Relaxed surfaces of FSrBa (P4/nmm)

Miller indices refer to the conventional cell with roughly a = 4.2 Å, c = 13.0 Å. A slab's termination, or an adsorbate's site, needn't be the most stable one. Unless it was free, the lattice is the bulk crystal's, which may come from another functional.

A (001) slab (2 Ba, 2 F and 2 Sr atoms), relaxed in r2SCAN with the first 2 atoms held:
6
Lattice="4.1727 0 0 0 4.1727 0 0 0 26.0553" pbc="T T F"
Sr 0 2.086 10.665
Ba 2.086 0 14.362
Sr 2.086 0 7.888
F 0 0 9.238
F 2.086 2.086 9.238
Ba 0 2.086 17.971

A (001) slab (2 Ba, 2 F and 2 Sr atoms), relaxed in r2SCAN:
6
Lattice="4.1727 0 0 0 4.1727 0 0 0 25.9596" pbc="T T F"
Ba 0 2.086 7.941
Sr 2.086 0 11.598
F 0 0 12.98
F 2.086 2.086 12.98
Sr 0 2.086 14.361
Ba 2.086 0 18.019

A (102) slab (12 Ba, 12 F and 12 Sr atoms), relaxed in r2SCAN:
36
Lattice="4.1727 0 0 0 30.5846 0 0 0 26.4497" pbc="T T F"
Sr 0 10.598 8.018
Ba 2.086 6.487 8.375
F 2.086 11.64 8.541
F 0 27.348 8.735
Ba 0 2.22 8.803
Sr 2.086 28.508 9.176
Sr 0 25.187 9.873
Ba 2.086 20.948 10.152
F 0 11.065 10.423
F 2.086 26.36 10.443
Ba 0 16.668 10.595
Sr 2.086 12.312 10.912
Sr 0 8.913 11.72
Ba 2.086 4.676 12.142
F 2.086 10.189 12.267
F 0 25.515 12.306
Ba 0 0.37 12.542
Sr 2.086 26.752 12.939
Sr 0 23.316 13.51
Ba 2.086 19.113 13.908
F 2.086 24.553 14.143
F 0 9.295 14.183
Ba 0 14.807 14.308
Sr 2.086 10.571 14.729
Sr 0 7.171 15.538
Ba 2.086 2.816 15.855
F 2.086 8.418 16.027
F 0 23.708 16.006
Ba 0 29.12 16.298
Sr 2.086 24.881 16.577
Sr 0 21.56 17.273
Ba 2.086 17.263 17.647
F 2.086 22.72 17.714
F 0 7.843 17.909
Ba 0 12.997 18.075
Sr 2.086 8.886 18.432

A (103) slab (10 Ba, 10 F and 10 Sr atoms), relaxed in r2SCAN with the first 13 atoms held:
30
Lattice="4.1727 0 0 0 18.7453 0 0 0 31.0431" pbc="T T F"
F 2.086 14.565 12.559
Ba 0 2.388 12.845
Ba 2.086 6.604 13.825
F 0 13.172 14.112
Sr 0 10.75 14.742
Sr 2.086 14.201 15.035
F 2.086 11.779 15.665
Ba 0 18.346 15.951
Ba 2.086 3.818 16.931
F 0 10.385 17.218
Sr 0 7.963 17.848
Sr 2.086 11.414 18.141
F 2.086 8.992 18.771
F 0 0.001 8.181
Sr 0 16.382 8.652
Sr 2.086 1.026 8.934
F 2.086 17.311 9.507
Ba 0 5.284 9.889
Ba 2.086 9.501 10.726
F 0 15.955 11.042
Sr 0 13.528 11.676
Sr 2.086 17.006 12.026
Ba 0 15.554 19.112
Ba 2.086 0.992 19.975
F 0 7.619 20.321
Sr 0 5.202 20.935
Sr 2.086 8.592 21.205
F 2.086 6.19 21.681
Ba 0 12.652 22.082
Ba 2.086 16.703 22.955
